Relaxed crystal structures

Cr2Mo4O9 (P-3c1), relaxed in r2SCAN+U:
{"group": "P-3c1", "cell": {"a": 5.142, "c": 14.679}, "sites": [["Cr", "4d", "1/3", "2/3", 0.0116], ["Mo", "4d", "1/3", "2/3", 0.3253], ["Mo", "4c", 0, 0, 0.35], ["O", "6f", 0.3081, 0, 0.25], ["O", "12g", 0.0183, 0.6545, 0.4239]]}

CrWO3 (R-3), relaxed in r2SCAN+U:
{"group": "R-3", "cell": {"a": 5.016, "c": 14.808}, "sites": [["Cr", "6c", 0, 0, 0.3437], ["W", "6c", 0, 0, 0.1564], ["O", "18f", 0.3071, -0.0092, 0.256]]}

CrRuO4 (P2/c), relaxed in r2SCAN+U:
{"group": "P2/c", "cell": {"a": 4.378, "b": 5.516, "c": 5.006, "beta": 90.79}, "sites": [["Cr", "2f", 0.5, 0.6428, 0.25], ["Ru", "2e", 0, 0.1533, 0.25], ["O", "4g", 0.2318, 0.1165, 0.9235], ["O", "4g", 0.2663, 0.3854, 0.4168]]}

Cr2Mo4O9 (P-3c1), relaxed in HSE06:
{"group": "P-3c1", "cell": {"a": 4.896, "c": 15.25}, "sites": [["Cr", "4d", "1/3", "2/3", 0.0086], ["Mo", "4d", "1/3", "2/3", 0.3303], ["Mo", "4c", 0, 0, 0.3445], ["O", "6f", 0.3229, 0, 0.25], ["O", "12g", 0.0114, 0.6582, 0.424]]}

Cr2Mo4O9 (P-3), relaxed in r2SCAN+U:
{"group": "P-3", "cell": {"a": 5.139, "c": 14.684}, "sites": [["Mo", "2d", "1/3", "2/3", 0.014], ["Cr", "2d", "1/3", "2/3", 0.8264], ["Cr", "2c", 0, 0, 0.1503], ["Mo", "2c", 0, 0, 0.3364], ["Mo", "2d", "1/3", "2/3", 0.3123], ["Mo", "2d", "1/3", "2/3", 0.5105], ["O", "6g", 0.3535, 0.3204, 0.0859], ["O", "6g", 0.3145, 0.0106, 0.2379], ["O", "6g", 0.0221, 0.6659, 0.412]]}

Cr2Mo4O9 (Pbcn), relaxed in r2SCAN+U:
{"group": "Pbcn", "cell": {"a": 22.533, "b": 5.294, "c": 5.483}, "sites": [["Cr", "8d", 0.0319, 0.7483, 0.0354], ["Mo", "8d", 0.3728, 0.75, 0.0508], ["Mo", "8d", 0.7003, 0.7488, 0.0194], ["O", "8d", 0.953, 0.5998, 0.112], ["O", "8d", 0.2834, 0.6129, 0.1205], ["O", "8d", 0.6101, 0.6162, 0.0834], ["O", "4c", 0, 0.0489, 0.25], ["O", "8d", 0.3354, 0.0528, 0.2667]]}
